Relaxed structures from a DFT study of Mo substituting for Ni at the Σ5 (310)[001] symmetric tilt grain boundary in CsCl-type NiAl

They can include metastable forms and reference structures, such as a clean host or a free molecule. Learned potentials proposed many of the starting structures, and made any amorphous part.

A slab (Al84MoNi83, net moment 2.1 μB), relaxed in r2SCAN with the first 24 atoms held:
168
Lattice="8.5913 0 0 0 9.056 0 0 0 38.56" pbc="T T F"
Al 1.433 8.987 15.665
Al 4.297 8.987 15.665
Al 7.16 8.987 15.665
Al 1.433 2.622 16.239
Al 4.297 2.622 16.239
Al 7.16 2.622 16.239
Ni 0.001 7.125 16.329
Ni 2.865 7.125 16.329
Ni 5.728 7.125 16.329
Ni 0.001 0.925 17.533
Ni 2.865 0.925 17.533
Ni 5.728 0.925 17.533
Al 1.433 5.325 17.505
Al 4.297 5.325 17.505
Al 7.16 5.325 17.505
Ni 0.001 7.131 18.692
Ni 2.865 7.131 18.692
Ni 5.728 7.131 18.692
Al 1.433 2.632 18.786
Al 4.297 2.632 18.786
Al 7.16 2.632 18.786
Al 1.433 8.985 19.389
Al 4.297 8.985 19.389
Al 7.16 8.985 19.389
Al 1.518 8.942 6.457
Al 4.298 8.886 6.491
Al 7.076 8.941 6.457
Ni 2.835 4.617 6.616
Ni 5.759 4.618 6.616
Ni 0.002 4.538 6.687
Mo 0.004 7.004 7.076
Al 4.298 2.787 7.237
Al 1.474 2.724 7.252
Al 7.12 2.725 7.253
Ni 2.911 7.166 7.378
Ni 5.684 7.166 7.377
Ni 0.002 0.899 8.122
Ni 2.902 0.926 8.146
Ni 5.693 0.927 8.145
Al 4.298 5.383 8.317
Al 1.494 5.344 8.378
Al 7.101 5.344 8.378
Al 1.427 8.078 9.112
Al 7.168 8.077 9.111
Ni 0.002 3.479 9.189
Ni 2.885 3.505 9.228
Ni 5.71 3.505 9.229
Al 4.298 8.088 9.168
Al 1.437 1.694 10.022
Al 7.159 1.694 10.022
Al 4.298 1.692 10.051
Ni 0.002 6.296 10.096
Ni 2.883 6.283 10.175
Ni 5.71 6.282 10.176
Al 1.431 4.436 10.989
Al 4.297 4.435 11.003
Al 7.164 4.436 10.989
Ni 2.847 8.945 10.977
Ni 5.748 8.944 10.976
Ni 0.002 8.966 10.966
Ni 0.002 2.604 11.84
Ni 2.859 2.597 11.855
Ni 5.737 2.597 11.856
Al 1.425 7.181 11.926
Al 4.297 7.191 11.949
Al 7.17 7.181 11.926
Al 1.429 0.802 12.772
Al 4.297 0.799 12.77
Al 7.165 0.802 12.772
Ni 0.001 5.362 12.776
Ni 2.864 5.36 12.802
Ni 5.731 5.36 12.801
Al 1.43 3.543 13.666
Al 4.297 3.539 13.667
Al 7.165 3.543 13.665
Ni 0.002 8.097 13.78
Ni 2.86 8.097 13.775
Ni 5.734 8.097 13.775
Ni 0.001 1.691 14.532
Ni 2.863 1.692 14.53
Ni 5.731 1.692 14.529
Al 1.429 6.259 14.603
Al 4.297 6.261 14.607
Al 7.164 6.259 14.603
Ni 0.001 4.485 15.514
Ni 2.864 4.488 15.503
Ni 5.731 4.488 15.502
Ni 0.002 4.506 19.499
Ni 2.865 4.506 19.499
Ni 5.729 4.506 19.499
Al 1.433 6.27 20.427
Al 4.297 6.27 20.427
Al 7.161 6.271 20.427
Ni 0.001 1.7 20.487
Ni 2.865 1.698 20.488
Ni 5.729 1.698 20.488
Al 1.433 3.563 21.346
Al 4.297 3.563 21.346
Al 7.161 3.563 21.346
Ni 0.002 8.091 21.275
Ni 2.865 8.091 21.275
Ni 5.729 8.091 21.275
Ni 0.002 5.371 22.235
Ni 2.866 5.371 22.235
Ni 5.729 5.371 22.235
Al 1.433 0.814 22.254
Al 4.297 0.814 22.254
Al 7.161 0.814 22.254
Ni 0.003 2.645 23.149
Ni 2.866 2.644 23.149
Ni 5.73 2.644 23.149
Al 1.434 7.18 23.131
Al 4.298 7.18 23.131
Al 7.162 7.18 23.131
Al 1.435 4.463 24.048
Al 4.298 4.463 24.048
Al 7.162 4.463 24.048
Ni 0.003 8.975 24.059
Ni 2.866 8.975 24.059
Ni 5.73 8.975 24.059
Al 1.435 1.743 24.945
Al 4.299 1.743 24.945
Al 7.162 1.743 24.945
Ni 0.003 6.265 24.961
Ni 2.867 6.265 24.961
Ni 5.73 6.265 24.961
Ni 0.003 3.556 25.851
Ni 2.867 3.556 25.851
Ni 5.731 3.556 25.851
Al 1.435 8.072 25.861
Al 4.299 8.072 25.861
Al 7.163 8.072 25.861
Ni 0.003 0.859 26.746
Ni 2.867 0.859 26.746
Ni 5.731 0.859 26.746
Al 1.435 5.347 26.796
Al 4.299 5.347 26.796
Al 7.163 5.347 26.796
Al 1.436 2.677 27.666
Al 4.3 2.677 27.666
Al 7.163 2.677 27.666
Ni 0.004 7.143 27.661
Ni 2.868 7.143 27.661
Ni 5.731 7.143 27.661
Al 1.436 8.982 28.52
Al 4.3 8.982 28.52
Al 7.163 8.982 28.52
Ni 0.004 4.466 28.676
Ni 2.868 4.466 28.676
Ni 5.732 4.466 28.676
Ni 0.004 1.724 29.398
Ni 2.868 1.724 29.398
Ni 5.731 1.724 29.398
Al 1.436 6.288 29.569
Al 4.3 6.288 29.569
Al 7.163 6.288 29.569
Ni 0.004 8.128 30.229
Ni 2.867 8.128 30.229
Ni 5.731 8.128 30.229
Al 1.436 3.506 30.442
Al 4.3 3.506 30.442
Al 7.163 3.506 30.442
Al 1.436 0.707 31.291
Al 4.3 0.706 31.291
Al 7.164 0.706 31.291
Ni 0.004 2.457 32.029
Ni 2.868 2.457 32.029
Ni 5.732 2.457 32.029

A slab (Al84MoNi83, net moment 4.4 μB), relaxed in r2SCAN with the first 24 atoms held:
168
Lattice="8.5913 0 0 0 9.056 0 0 0 38.56" pbc="T T F"
Al 1.433 8.987 15.665
Al 4.297 8.987 15.665
Al 7.16 8.987 15.665
Al 1.433 2.622 16.239
Al 4.297 2.622 16.239
Al 7.16 2.622 16.239
Ni 0.001 7.125 16.329
Ni 2.865 7.125 16.329
Ni 5.728 7.125 16.329
Ni 0.001 0.925 17.533
Ni 2.865 0.925 17.533
Ni 5.728 0.925 17.533
Al 1.433 5.325 17.505
Al 4.297 5.325 17.505
Al 7.16 5.325 17.505
Ni 0.001 7.131 18.692
Ni 2.865 7.131 18.692
Ni 5.728 7.131 18.692
Al 1.433 2.632 18.786
Al 4.297 2.632 18.786
Al 7.16 2.632 18.786
Al 1.433 8.985 19.389
Al 4.297 8.985 19.389
Al 7.16 8.985 19.389
Mo 0.002 4.805 6.303
Al 1.432 8.815 6.493
Al 4.299 8.812 6.499
Al 7.165 8.814 6.492
Ni 2.806 4.546 6.641
Ni 5.791 4.546 6.641
Al 1.415 2.699 7.222
Al 4.298 2.715 7.233
Al 7.182 2.699 7.221
Ni 0.003 7.136 7.398
Ni 2.853 7.122 7.385
Ni 5.744 7.121 7.385
Ni 0.002 0.846 8.143
Ni 2.865 0.866 8.117
Ni 5.733 0.866 8.117
Al 4.298 5.37 8.307
Al 1.449 5.375 8.388
Al 7.147 5.375 8.389
Ni 0.003 3.513 9.158
Ni 2.876 3.495 9.196
Ni 5.72 3.494 9.197
Al 1.446 8.079 9.174
Al 4.299 8.069 9.154
Al 7.151 8.079 9.174
Al 1.437 1.693 10.011
Al 4.298 1.682 10.012
Al 7.16 1.693 10.012
Ni 0.002 6.298 10.177
Ni 2.878 6.284 10.16
Ni 5.718 6.284 10.161
Al 1.434 4.433 10.985
Al 4.298 4.431 10.979
Al 7.162 4.433 10.985
Ni 0.002 8.957 10.994
Ni 2.871 8.959 10.996
Ni 5.725 8.959 10.995
Ni 0.003 2.6 11.821
Ni 2.866 2.597 11.836
Ni 5.73 2.597 11.837
Al 1.439 7.182 11.944
Al 4.298 7.183 11.946
Al 7.156 7.182 11.944
Al 1.432 0.808 12.775
Al 4.297 0.807 12.779
Al 7.162 0.808 12.774
Ni 2.866 5.35 12.794
Ni 0.002 5.355 12.798
Ni 5.728 5.35 12.794
Al 1.431 3.536 13.659
Al 4.298 3.536 13.66
Al 7.164 3.536 13.658
Ni 0.002 8.097 13.777
Ni 2.866 8.099 13.781
Ni 5.729 8.099 13.781
Ni 0.001 1.689 14.537
Ni 2.863 1.693 14.534
Ni 5.731 1.693 14.533
Al 1.434 6.257 14.606
Al 4.297 6.257 14.604
Al 7.16 6.257 14.606
Ni 0.001 4.484 15.5
Ni 2.865 4.484 15.501
Ni 5.729 4.484 15.501
Ni 0.001 4.506 19.5
Ni 2.865 4.506 19.498
Ni 5.729 4.506 19.498
Al 1.433 6.27 20.427
Al 4.297 6.27 20.427
Al 7.161 6.27 20.427
Ni 0.001 1.698 20.486
Ni 2.865 1.699 20.488
Ni 5.728 1.699 20.488
Al 1.433 3.562 21.346
Al 4.297 3.563 21.345
Al 7.161 3.562 21.346
Ni 0.002 8.091 21.275
Ni 2.865 8.091 21.275
Ni 5.729 8.091 21.275
Ni 0.002 5.37 22.235
Ni 2.866 5.371 22.235
Ni 5.73 5.371 22.235
Al 1.433 0.814 22.254
Al 4.297 0.814 22.254
Al 7.161 0.814 22.254
Ni 0.002 2.644 23.149
Ni 2.866 2.644 23.149
Ni 5.73 2.644 23.149
Al 1.434 7.18 23.13
Al 4.298 7.18 23.13
Al 7.162 7.18 23.13
Al 1.434 4.463 24.048
Al 4.298 4.463 24.048
Al 7.162 4.463 24.048
Ni 0.003 8.975 24.059
Ni 2.866 8.975 24.059
Ni 5.73 8.975 24.059
Al 1.435 1.743 24.945
Al 4.299 1.742 24.945
Al 7.162 1.743 24.945
Ni 0.003 6.265 24.961
Ni 2.867 6.265 24.961
Ni 5.73 6.265 24.961
Ni 0.003 3.556 25.851
Ni 2.867 3.556 25.85
Ni 5.731 3.556 25.85
Al 1.435 8.072 25.861
Al 4.299 8.072 25.861
Al 7.163 8.072 25.861
Ni 0.003 0.859 26.746
Ni 2.867 0.859 26.746
Ni 5.731 0.859 26.746
Al 1.435 5.347 26.796
Al 4.299 5.347 26.796
Al 7.163 5.347 26.796
Al 1.436 2.677 27.666
Al 4.3 2.677 27.666
Al 7.163 2.677 27.666
Ni 0.004 7.143 27.661
Ni 2.868 7.143 27.661
Ni 5.731 7.143 27.661
Al 1.436 8.982 28.52
Al 4.3 8.982 28.52
Al 7.163 8.982 28.52
Ni 0.004 4.466 28.675
Ni 2.868 4.466 28.676
Ni 5.731 4.466 28.676
Ni 0.004 1.724 29.398
Ni 2.868 1.724 29.398
Ni 5.731 1.724 29.398
Al 1.436 6.288 29.569
Al 4.3 6.288 29.569
Al 7.163 6.288 29.569
Ni 0.004 8.128 30.229
Ni 2.868 8.128 30.229
Ni 5.731 8.128 30.229
Al 1.436 3.506 30.442
Al 4.3 3.506 30.442
Al 7.163 3.506 30.442
Al 1.436 0.707 31.291
Al 4.3 0.706 31.291
Al 7.164 0.706 31.291
Ni 0.004 2.457 32.029
Ni 2.868 2.457 32.028
Ni 5.732 2.457 32.028

A slab (Al84MoNi83, net moment 0.4 μB), relaxed in r2SCAN with the first 24 atoms held:
168
Lattice="8.5913 0 0 0 9.056 0 0 0 38.56" pbc="T T F"
Al 1.433 8.987 15.665
Al 4.297 8.987 15.665
Al 7.16 8.987 15.665
Al 1.433 2.622 16.239
Al 4.297 2.622 16.239
Al 7.16 2.622 16.239
Ni 0.001 7.125 16.329
Ni 2.865 7.125 16.329
Ni 5.728 7.125 16.329
Ni 0.001 0.925 17.533
Ni 2.865 0.925 17.533
Ni 5.728 0.925 17.533
Al 1.433 5.325 17.505
Al 4.297 5.325 17.505
Al 7.16 5.325 17.505
Ni 0.001 7.131 18.692
Ni 2.865 7.131 18.692
Ni 5.728 7.131 18.692
Al 1.433 2.632 18.786
Al 4.297 2.632 18.786
Al 7.16 2.632 18.786
Al 1.433 8.985 19.389
Al 4.297 8.985 19.389
Al 7.16 8.985 19.389
Al 1.434 8.825 6.5
Al 4.298 8.825 6.5
Al 7.162 8.825 6.5
Ni 0.001 4.574 6.643
Ni 2.865 4.574 6.643
Ni 5.729 4.574 6.643
Al 1.434 2.725 7.248
Al 4.298 2.725 7.248
Al 7.161 2.725 7.248
Ni 0.002 7.136 7.399
Ni 2.866 7.136 7.399
Ni 5.73 7.136 7.399
Ni 0.002 0.877 8.125
Ni 2.866 0.877 8.125
Ni 5.73 0.877 8.125
Al 1.434 5.374 8.338
Al 4.298 5.374 8.338
Al 7.161 5.374 8.338
Ni 0.002 3.506 9.208
Ni 2.866 3.506 9.209
Ni 5.729 3.506 9.209
Al 1.434 8.079 9.167
Al 4.298 8.079 9.167
Al 7.162 8.079 9.167
Al 1.434 1.692 10.019
Al 4.298 1.692 10.019
Al 7.162 1.692 10.019
Ni 0.002 6.283 10.15
Ni 2.866 6.283 10.15
Ni 5.729 6.283 10.15
Al 1.434 4.436 10.986
Al 4.298 4.437 10.986
Al 7.161 4.436 10.986
Ni 0.002 8.957 10.995
Ni 2.866 8.957 10.995
Ni 5.729 8.957 10.995
Ni 0.002 2.598 11.844
Ni 2.866 2.599 11.844
Ni 5.729 2.599 11.844
Al 1.434 7.179 11.937
Al 4.297 7.179 11.936
Al 7.161 7.179 11.936
Al 1.433 0.805 12.777
Al 4.297 0.805 12.777
Al 7.161 0.805 12.777
Ni 0.002 5.354 12.795
Ni 2.865 5.354 12.795
Ni 5.729 5.354 12.795
Al 1.434 3.539 13.663
Al 4.298 3.539 13.664
Al 7.161 3.539 13.663
Ni 0.002 8.096 13.777
Ni 2.865 8.096 13.777
Ni 5.73 8.096 13.777
Ni 0.001 1.692 14.533
Ni 2.865 1.692 14.533
Ni 5.729 1.692 14.532
Al 1.433 6.258 14.605
Al 4.297 6.258 14.604
Al 7.161 6.258 14.605
Ni 0.001 4.485 15.503
Ni 2.865 4.486 15.505
Ni 5.729 4.486 15.505
Ni 0.002 4.505 19.497
Ni 2.866 4.506 19.501
Ni 5.728 4.506 19.501
Al 1.433 6.27 20.426
Al 4.297 6.271 20.427
Al 7.161 6.27 20.426
Ni 0.001 1.698 20.488
Ni 2.866 1.697 20.488
Ni 5.727 1.698 20.489
Al 1.434 3.561 21.346
Al 4.297 3.562 21.347
Al 7.161 3.561 21.346
Ni 0.001 8.09 21.274
Ni 2.865 8.092 21.275
Ni 5.73 8.091 21.275
Ni 0.002 5.369 22.228
Ni 2.865 5.372 22.234
Ni 5.731 5.372 22.234
Al 1.434 0.814 22.254
Al 4.297 0.814 22.259
Al 7.16 0.814 22.254
Al 1.431 7.181 23.13
Al 4.298 7.183 23.128
Al 7.165 7.181 23.13
Ni 0.003 2.642 23.154
Ni 2.867 2.644 23.153
Ni 5.729 2.644 23.152
Al 1.431 4.467 24.045
Al 4.298 4.462 24.048
Al 7.165 4.466 24.045
Ni 0.003 8.974 24.055
Ni 2.861 8.974 24.064
Ni 5.735 8.974 24.064
Al 1.435 1.739 24.948
Al 7.162 1.739 24.948
Al 4.298 1.738 24.954
Ni 0.002 6.273 24.973
Ni 2.863 6.269 24.95
Ni 5.734 6.27 24.95
Ni 0.003 3.553 25.845
Ni 2.853 3.557 25.845
Ni 5.744 3.557 25.845
Al 1.427 8.071 25.874
Al 4.299 8.074 25.857
Al 7.171 8.071 25.874
Ni 2.851 0.842 26.76
Ni 5.747 0.842 26.76
Ni 0.003 0.863 26.752
Al 4.299 5.349 26.77
Al 1.429 5.352 26.788
Al 7.169 5.352 26.788
Al 4.299 2.674 27.629
Al 1.427 2.668 27.67
Al 7.171 2.668 27.671
Ni 0.005 7.14 27.712
Ni 2.874 7.142 27.652
Ni 5.724 7.142 27.652
Al 4.299 8.98 28.524
Ni 2.869 4.462 28.631
Ni 5.73 4.463 28.63
Al 1.431 8.983 28.564
Al 7.168 8.982 28.564
Ni 0.003 4.439 28.664
Ni 5.704 1.75 29.37
Ni 2.895 1.75 29.371
Ni 0.004 1.734 29.462
Al 1.494 6.252 29.56
Al 4.3 6.296 29.553
Al 7.105 6.252 29.561
Ni 2.911 8.144 30.275
Ni 5.688 8.144 30.275
Al 4.3 3.562 30.394
Al 1.457 3.525 30.452
Al 7.142 3.526 30.452
Mo 0.004 8.073 30.561
Al 4.3 0.779 31.296
Al 1.577 0.833 31.366
Al 7.022 0.833 31.366
Ni 0.004 2.479 32.009
Ni 2.968 2.595 32.07
Ni 5.631 2.596 32.07
